Relaxed surfaces of Co2AlB2 (Pmmm)

Miller indices refer to the conventional cell with roughly a = 3.0 Å, b = 2.8 Å, c = 11.0 Å. A slab's termination, or an adsorbate's site, needn't be the most stable one. Unless it was free, the lattice is the bulk crystal's, which may come from another functional.

A (014) slab (8 Al, 16 B and 16 Co atoms, net moment 4.5 μB), relaxed in RPBE with the first 20 atoms held:
40
Lattice="2.9688 0 0 0 15.8011 0 0 0 20.6815" pbc="T T F"
B 0 11.48 8.985
B 1.484 7.598 9.053
Co 0 13.591 9.12
Al 1.484 15.777 9.331
Co 0 1.973 9.353
Al 1.484 3.97 9.375
Co 1.484 9.873 9.353
Co 0 6.156 9.586
B 0 8.267 9.721
B 1.484 12.149 9.653
B 1.484 5.625 11.028
B 0 9.507 10.96
Co 0 11.618 11.095
Co 0 0 11.328
Co 1.484 7.901 11.328
Al 1.484 13.804 11.307
Al 1.484 1.997 11.35
Co 0 4.183 11.561
B 1.484 10.176 11.628
B 0 6.294 11.696
B 0 13.446 7.028
B 1.484 9.737 7.143
B 1.484 14.156 7.246
Al 1.484 1.989 7.268
Al 1.484 6.024 7.29
B 0 10.422 7.361
Co 0 15.558 7.358
Co 0 4.027 7.46
Co 1.484 11.958 7.543
Co 0 8.281 7.695
Co 0 9.493 12.987
Co 1.484 5.816 13.139
Co 0 13.747 13.222
Co 0 2.216 13.324
B 0 7.352 13.32
B 1.484 3.618 13.436
Al 1.484 11.75 13.391
Al 1.484 15.785 13.413
B 1.484 8.037 13.538
B 0 4.328 13.653

A (014) slab (8 Al, 16 B and 16 Co atoms, net moment 3.3 μB), relaxed in RPBE with the first 20 atoms held:
40
Lattice="2.9688 0 0 0 15.8011 0 0 0 20.6815" pbc="T T F"
B 0 13.446 5.778
B 1.484 9.737 5.893
Al 1.484 1.989 6.018
Al 1.484 6.024 6.04
B 1.484 14.156 5.996
B 0 10.422 6.111
Co 0 15.558 6.108
Co 0 4.027 6.21
Co 1.484 11.958 6.293
Co 0 8.281 6.445
B 0 11.48 7.735
B 1.484 7.598 7.803
Co 0 13.591 7.87
Co 0 1.973 8.103
Al 1.484 3.97 8.125
Co 1.484 9.873 8.103
Al 1.484 15.777 8.081
Co 0 6.156 8.336
B 1.484 12.149 8.403
B 0 8.267 8.471
B 0 9.541 9.676
B 1.484 5.636 9.755
Co 0 11.62 9.84
Co 1.484 7.993 9.932
Co 0 0.009 10.08
Al 1.484 2.023 10.099
Co 0 4.231 10.136
Al 1.484 13.787 10.077
B 1.484 10.164 10.429
B 0 6.302 10.475
Co 0 9.494 11.724
Co 1.484 5.789 11.875
Co 0 2.236 12.028
B 0 7.352 12.044
Co 0 13.757 11.99
Al 1.484 0 12.157
B 1.484 3.627 12.18
B 1.484 8.016 12.236
Al 1.484 11.754 12.156
B 0 4.337 12.321

A (014) slab with H added as an adsorbate (16 Al, 32 B, 32 Co and 1 H atoms, net moment 5.9 μB), relaxed in RPBE with the first 40 atoms held:
81
Lattice="5.9377 0 0 0 15.8011 0 0 0 20.6815" pbc="T T F"
B 0 13.446 5.778
B 2.969 13.446 5.778
B 1.484 9.737 5.893
B 4.453 9.737 5.893
Al 1.484 1.989 6.018
Al 4.453 1.989 6.018
Al 1.484 6.024 6.04
Al 4.453 6.024 6.04
B 1.484 14.156 5.996
B 4.453 14.156 5.996
B 0 10.422 6.111
B 2.969 10.422 6.111
Co 0 15.558 6.108
Co 2.969 15.558 6.108
Co 0 4.027 6.21
Co 2.969 4.027 6.21
Co 1.484 11.958 6.293
Co 4.453 11.958 6.293
Co 0 8.281 6.445
Co 2.969 8.281 6.445
B 0 11.48 7.735
B 2.969 11.48 7.735
B 1.484 7.598 7.803
B 4.453 7.598 7.803
Co 0 13.591 7.87
Co 2.969 13.591 7.87
Co 0 1.973 8.103
Co 2.969 1.973 8.103
Al 1.484 3.97 8.125
Al 4.453 3.97 8.125
Co 1.484 9.873 8.103
Co 4.453 9.873 8.103
Al 1.484 15.777 8.081
Al 4.453 15.777 8.081
Co 0 6.156 8.336
Co 2.969 6.156 8.336
B 1.484 12.149 8.403
B 4.453 12.149 8.403
B 0 8.267 8.471
B 2.969 8.267 8.471
B 2.976 9.54 9.676
B 5.93 9.54 9.676
B 1.484 5.635 9.759
B 4.453 5.639 9.751
Co 1.484 7.98 9.924
Co 4.453 7.993 9.933
Co 3.018 11.625 9.85
Co 5.889 11.625 9.85
Al 1.484 13.78 10.045
Co 0.004 0.006 10.084
Co 2.965 0.006 10.084
Al 1.484 2.036 10.089
Al 4.453 2.02 10.104
Co 2.975 4.232 10.136
Co 5.932 4.232 10.136
Al 4.453 13.794 10.109
B 1.484 10.19 10.369
B 0.004 6.302 10.474
B 2.965 6.302 10.474
B 4.453 10.13 10.483
Co 0.078 9.487 11.722
Co 2.891 9.487 11.722
Co 1.484 5.799 11.892
Co 4.453 5.794 11.856
Co 0.015 2.238 12.026
Co 2.954 2.238 12.026
B 2.982 7.352 12.045
B 5.925 7.352 12.045
Co 0.094 13.742 12.021
Co 2.875 13.742 12.021
Al 1.484 0.073 12.133
B 4.453 3.63 12.136
Al 1.484 11.686 12.133
Al 4.453 11.77 12.147
Al 4.453 15.785 12.149
B 1.484 3.638 12.225
B 1.484 7.998 12.245
B 4.453 8.052 12.227
B 2.972 4.34 12.322
B 5.934 4.34 12.322
H 1.484 14.109 12.981

A (014) slab with H added as an adsorbate (16 Al, 32 B, 32 Co and 1 H atoms, net moment 5.9 μB), relaxed in RPBE with the first 40 atoms held:
81
Lattice="5.9377 0 0 0 15.8011 0 0 0 20.6815" pbc="T T F"
B 0 13.446 5.778
B 2.969 13.446 5.778
B 1.484 9.737 5.893
B 4.453 9.737 5.893
Al 1.484 1.989 6.018
Al 4.453 1.989 6.018
Al 1.484 6.024 6.04
Al 4.453 6.024 6.04
B 1.484 14.156 5.996
B 4.453 14.156 5.996
B 0 10.422 6.111
B 2.969 10.422 6.111
Co 0 15.558 6.108
Co 2.969 15.558 6.108
Co 0 4.027 6.21
Co 2.969 4.027 6.21
Co 1.484 11.958 6.293
Co 4.453 11.958 6.293
Co 0 8.281 6.445
Co 2.969 8.281 6.445
B 0 11.48 7.735
B 2.969 11.48 7.735
B 1.484 7.598 7.803
B 4.453 7.598 7.803
Co 0 13.591 7.87
Co 2.969 13.591 7.87
Co 0 1.973 8.103
Co 2.969 1.973 8.103
Al 1.484 3.97 8.125
Al 4.453 3.97 8.125
Co 1.484 9.873 8.103
Co 4.453 9.873 8.103
Al 1.484 15.777 8.081
Al 4.453 15.777 8.081
Co 0 6.156 8.336
Co 2.969 6.156 8.336
B 1.484 12.149 8.403
B 4.453 12.149 8.403
B 0 8.267 8.471
B 2.969 8.267 8.471
B 2.973 9.534 9.681
B 5.935 9.552 9.669
B 1.485 5.635 9.756
B 4.451 5.633 9.753
Co 3.012 11.611 9.834
Co 1.481 7.984 9.926
Co 4.457 7.996 9.933
Co 5.901 11.653 9.871
Co 0.001 0.012 10.067
Co 2.964 0.002 10.082
Al 1.485 2.027 10.096
Al 4.449 2.024 10.097
Co 2.968 4.225 10.137
Co 5.937 4.229 10.132
Al 1.493 13.78 10.073
Al 4.452 13.794 10.081
B 1.487 10.189 10.387
B 0 6.299 10.472
B 2.966 6.298 10.478
B 4.452 10.133 10.467
Co 0.062 9.495 11.717
Co 2.905 9.465 11.726
Co 1.483 5.784 11.884
Co 4.45 5.776 11.861
Co 2.964 2.217 12.034
Co 5.936 2.223 12.01
B 5.925 7.351 12.021
Co 0.027 13.734 12.014
Co 2.974 13.74 11.995
B 2.976 7.336 12.068
Al 1.482 11.725 12.146
Al 4.471 11.739 12.149
Al 1.46 15.797 12.14
Al 4.466 15.791 12.137
B 1.482 3.612 12.184
B 4.45 3.613 12.169
B 1.481 7.991 12.243
B 4.451 8.032 12.228
B 2.966 4.324 12.32
B 5.935 4.322 12.318
H 0.191 14.678 13.248

A (014) slab with N added as an adsorbate (16 Al, 32 B, 32 Co and 1 N atoms, net moment 5.5 μB), relaxed in RPBE with the first 40 atoms held:
81
Lattice="5.9377 0 0 0 15.8011 0 0 0 20.6815" pbc="T T F"
B 0 13.446 5.778
B 2.969 13.446 5.778
B 1.484 9.737 5.893
B 4.453 9.737 5.893
Al 1.484 1.989 6.018
Al 4.453 1.989 6.018
Al 1.484 6.024 6.04
Al 4.453 6.024 6.04
B 1.484 14.156 5.996
B 4.453 14.156 5.996
B 0 10.422 6.111
B 2.969 10.422 6.111
Co 0 15.558 6.108
Co 2.969 15.558 6.108
Co 0 4.027 6.21
Co 2.969 4.027 6.21
Co 1.484 11.958 6.293
Co 4.453 11.958 6.293
Co 0 8.281 6.445
Co 2.969 8.281 6.445
B 0 11.48 7.735
B 2.969 11.48 7.735
B 1.484 7.598 7.803
B 4.453 7.598 7.803
Co 0 13.591 7.87
Co 2.969 13.591 7.87
Co 0 1.973 8.103
Co 2.969 1.973 8.103
Al 1.484 3.97 8.125
Al 4.453 3.97 8.125
Co 1.484 9.873 8.103
Co 4.453 9.873 8.103
Al 1.484 15.777 8.081
Al 4.453 15.777 8.081
Co 0 6.156 8.336
Co 2.969 6.156 8.336
B 1.484 12.149 8.403
B 4.453 12.149 8.403
B 0 8.267 8.471
B 2.969 8.267 8.471
B 1.474 5.654 9.737
B 4.464 5.654 9.737
B 0 9.529 9.679
B 2.969 9.53 9.691
Co 0 11.63 9.826
Co 2.969 11.619 9.817
Co 1.475 7.996 9.967
Co 4.463 7.996 9.967
Co 0 0.002 10.079
Co 2.969 -0.001 10.079
Al 1.478 2.006 10.093
Al 4.459 2.006 10.093
Co 0 4.21 10.141
Co 2.969 4.201 10.135
Al 1.487 13.78 10.073
Al 4.451 13.78 10.073
B 2.969 6.368 10.404
B 1.495 10.162 10.442
B 4.443 10.162 10.442
B 0 6.29 10.53
Co 2.969 9.353 11.71
Co 0 9.632 11.701
Co 1.654 5.669 11.811
Co 4.284 5.669 11.811
Co 2.969 2.154 12.014
Co 0 2.252 12.034
Co 2.969 13.739 11.984
Co 0 13.764 11.984
B 1.44 3.56 12.072
B 4.497 3.56 12.072
B 2.969 7.359 12.155
Al 1.486 11.758 12.151
Al 4.451 11.758 12.151
Al 1.488 15.78 12.162
Al 4.449 15.78 12.162
B 2.969 4.151 12.311
B 1.326 7.843 12.342
B 4.611 7.843 12.342
B 0 4.509 12.353
B 0 6.357 12.621
N 0 7.794 13.081

A (014) slab with N added as an adsorbate (16 Al, 32 B, 32 Co and 1 N atoms, net moment 5.6 μB), relaxed in RPBE with the first 40 atoms held:
81
Lattice="5.9377 0 0 0 15.8011 0 0 0 20.6815" pbc="T T F"
B 0 13.446 5.778
B 2.969 13.446 5.778
B 1.484 9.737 5.893
B 4.453 9.737 5.893
Al 1.484 1.989 6.018
Al 4.453 1.989 6.018
Al 1.484 6.024 6.04
Al 4.453 6.024 6.04
B 1.484 14.156 5.996
B 4.453 14.156 5.996
B 0 10.422 6.111
B 2.969 10.422 6.111
Co 0 15.558 6.108
Co 2.969 15.558 6.108
Co 0 4.027 6.21
Co 2.969 4.027 6.21
Co 1.484 11.958 6.293
Co 4.453 11.958 6.293
Co 0 8.281 6.445
Co 2.969 8.281 6.445
B 0 11.48 7.735
B 2.969 11.48 7.735
B 1.484 7.598 7.803
B 4.453 7.598 7.803
Co 0 13.591 7.87
Co 2.969 13.591 7.87
Co 0 1.973 8.103
Co 2.969 1.973 8.103
Al 1.484 3.97 8.125
Al 4.453 3.97 8.125
Co 1.484 9.873 8.103
Co 4.453 9.873 8.103
Al 1.484 15.777 8.081
Al 4.453 15.777 8.081
Co 0 6.156 8.336
Co 2.969 6.156 8.336
B 1.484 12.149 8.403
B 4.453 12.149 8.403
B 0 8.267 8.471
B 2.969 8.267 8.471
B 1.489 5.619 9.748
B 4.464 5.652 9.743
B 2.939 9.537 9.667
B 5.937 9.5 9.712
Co 0.045 11.649 9.794
Co 2.914 11.653 9.81
Co 1.492 7.919 9.932
Co 2.976 0.008 10.075
Co 5.936 0.009 10.077
Al 1.49 2.018 10.078
Al 4.462 2.01 10.102
Co 3.007 4.212 10.126
Co 5.907 4.226 10.14
Co 4.457 7.844 10.087
Al 1.481 13.8 10.065
Al 4.453 13.781 10.069
B 4.441 10.252 10.321
B 0.032 6.32 10.458
B 2.96 6.296 10.476
B 1.453 10.072 10.534
Co 3.091 9.671 11.645
Co 5.733 9.712 11.711
Co 4.539 5.797 11.798
B 4.488 3.568 11.933
Co 1.529 5.618 11.862
B 2.936 7.315 11.95
Co 0.09 2.231 12.032
Co 2.918 2.213 12.024
Co 0.011 13.788 11.983
Co 2.952 13.778 11.979
Al 4.453 -0.001 12.148
Al 1.476 11.761 12.122
Al 1.49 0.013 12.168
Al 4.438 11.811 12.151
B 0.012 4.312 12.312
B 3.024 4.272 12.281
B 4.372 8.124 12.338
B 1.51 3.59 12.419
B 1.666 7.214 13.105
B 5.666 8.075 13.312
N 0.872 7.882 13.989

A (014) slab with N added as an adsorbate (16 Al, 32 B, 32 Co and 1 N atoms, net moment 5.1 μB), relaxed in RPBE with the first 40 atoms held:
81
Lattice="5.9377 0 0 0 15.8011 0 0 0 20.6815" pbc="T T F"
B 0 13.446 5.778
B 2.969 13.446 5.778
B 1.484 9.737 5.893
B 4.453 9.737 5.893
Al 1.484 1.989 6.018
Al 4.453 1.989 6.018
Al 1.484 6.024 6.04
Al 4.453 6.024 6.04
B 1.484 14.156 5.996
B 4.453 14.156 5.996
B 0 10.422 6.111
B 2.969 10.422 6.111
Co 0 15.558 6.108
Co 2.969 15.558 6.108
Co 0 4.027 6.21
Co 2.969 4.027 6.21
Co 1.484 11.958 6.293
Co 4.453 11.958 6.293
Co 0 8.281 6.445
Co 2.969 8.281 6.445
B 0 11.48 7.735
B 2.969 11.48 7.735
B 1.484 7.598 7.803
B 4.453 7.598 7.803
Co 0 13.591 7.87
Co 2.969 13.591 7.87
Co 0 1.973 8.103
Co 2.969 1.973 8.103
Al 1.484 3.97 8.125
Al 4.453 3.97 8.125
Co 1.484 9.873 8.103
Co 4.453 9.873 8.103
Al 1.484 15.777 8.081
Al 4.453 15.777 8.081
Co 0 6.156 8.336
Co 2.969 6.156 8.336
B 1.484 12.149 8.403
B 4.453 12.149 8.403
B 0 8.267 8.471
B 2.969 8.267 8.471
B 2.975 9.577 9.625
B 5.931 9.577 9.625
B 1.484 5.611 9.769
B 4.453 5.709 9.782
Co 0.086 11.658 9.869
Co 2.883 11.658 9.869
Co 1.484 8.039 9.958
Co 4.453 8.031 9.951
Co 2.973 0.013 10.08
Co 5.934 0.013 10.08
Al 1.484 2.028 10.086
Al 4.453 2.018 10.108
Co 3.029 4.24 10.147
Co 5.877 4.24 10.147
Al 1.484 13.817 10.064
Al 4.453 13.792 10.08
B 1.484 10.181 10.327
B 4.453 10.299 10.295
B 0.028 6.345 10.507
B 2.941 6.345 10.507
Co 3.101 9.543 11.655
Co 5.805 9.543 11.655
B 4.453 3.588 11.948
Co 1.484 5.641 11.854
Co 4.453 5.859 11.912
B 0.114 7.444 11.95
B 2.855 7.444 11.95
Co 0.06 2.221 12.031
Co 2.909 2.221 12.031
Co 0.044 13.732 11.988
Co 2.925 13.732 11.988
Al 4.453 11.804 12.115
Al 4.453 15.759 12.143
Al 1.484 0.002 12.167
B 4.453 7.976 12.193
B 2.996 4.302 12.321
B 5.911 4.302 12.321
Al 1.484 11.696 12.344
B 1.484 3.617 12.405
B 1.484 8.485 12.522
N 1.484 9.846 12.942

A (014) slab (16 Al, 32 B and 32 Co atoms, net moment 5.6 μB), relaxed in RPBE with the first 40 atoms held:
80
Lattice="5.9377 0 0 0 15.8011 0 0 0 20.6815" pbc="T T F"
B 0 13.446 5.778
B 2.969 13.446 5.778
B 1.484 9.737 5.893
B 4.453 9.737 5.893
Al 1.484 1.989 6.018
Al 4.453 1.989 6.018
Al 1.484 6.024 6.04
Al 4.453 6.024 6.04
B 1.484 14.156 5.996
B 4.453 14.156 5.996
B 0 10.422 6.111
B 2.969 10.422 6.111
Co 0 15.558 6.108
Co 2.969 15.558 6.108
Co 0 4.027 6.21
Co 2.969 4.027 6.21
Co 1.484 11.958 6.293
Co 4.453 11.958 6.293
Co 0 8.281 6.445
Co 2.969 8.281 6.445
B 0 11.48 7.735
B 2.969 11.48 7.735
B 1.484 7.598 7.803
B 4.453 7.598 7.803
Co 0 13.591 7.87
Co 2.969 13.591 7.87
Co 0 1.973 8.103
Co 2.969 1.973 8.103
Al 1.484 3.97 8.125
Al 4.453 3.97 8.125
Co 1.484 9.873 8.103
Co 4.453 9.873 8.103
Al 1.484 15.777 8.081
Al 4.453 15.777 8.081
Co 0 6.156 8.336
Co 2.969 6.156 8.336
B 1.484 12.149 8.403
B 4.453 12.149 8.403
B 0 8.267 8.471
B 2.969 8.267 8.471
B 0 9.535 9.685
B 2.969 9.541 9.674
B 1.483 5.634 9.756
B 4.455 5.634 9.756
Co 0 11.613 9.83
Co 2.969 11.62 9.841
Co 1.487 7.991 9.93
Co 4.45 7.991 9.93
Co 0 0.008 10.08
Co 2.969 0.007 10.078
Al 1.485 2.022 10.099
Al 4.453 2.022 10.099
Co 0 4.229 10.135
Co 2.969 4.228 10.134
Al 1.482 13.783 10.077
Al 4.455 13.783 10.077
B 1.481 10.158 10.434
B 4.456 10.158 10.434
B 0 6.3 10.479
B 2.969 6.299 10.473
Co 0 9.456 11.733
Co 2.969 9.516 11.721
Co 1.482 5.785 11.875
Co 4.456 5.785 11.875
Co 0 2.233 12.027
Co 2.969 2.231 12.027
B 2.969 7.358 12.013
Co 0 13.753 11.99
Co 2.969 13.752 11.989
B 0 7.337 12.079
B 1.485 3.623 12.182
B 4.453 3.623 12.182
B 1.486 8.013 12.238
B 4.452 8.013 12.238
Al 1.481 11.747 12.156
Al 4.456 11.747 12.156
Al 1.484 15.797 12.155
Al 4.453 15.797 12.155
B 0 4.334 12.32
B 2.969 4.331 12.321
